Relaxed surfaces of LaZrAs2 (R-3m)

Miller indices refer to the conventional cell with roughly a = 4.1 Å, c = 20.1 Å. A slab's termination, or an adsorbate's site, needn't be the most stable one. Unless it was free, the lattice is the bulk crystal's, which may come from another functional.

A (10-14) slab (10 As, 5 La and 5 Zr atoms), relaxed in r2SCAN:
20
Lattice="4.0663 0 0 0 8.2625 0 0 0 27.4607" pbc="T T F"
As 0 4.534 7.781
As 0 0.006 7.934
La 2.033 2.241 7.942
Zr 2.033 6.399 8.194
Zr 0 0.153 10.816
As 2.033 6.489 10.777
As 2.033 2.025 10.903
La 0 4.224 10.879
As 0 0.235 13.584
Zr 2.033 2.13 13.73
La 2.033 6.261 13.73
As 0 4.025 13.877
La 0 0.036 16.582
As 2.033 2.235 16.558
Zr 0 4.107 16.644
As 2.033 6.034 16.683
Zr 2.033 6.123 19.267
La 2.033 2.019 19.519
As 0 4.255 19.527
As 0 7.989 19.679
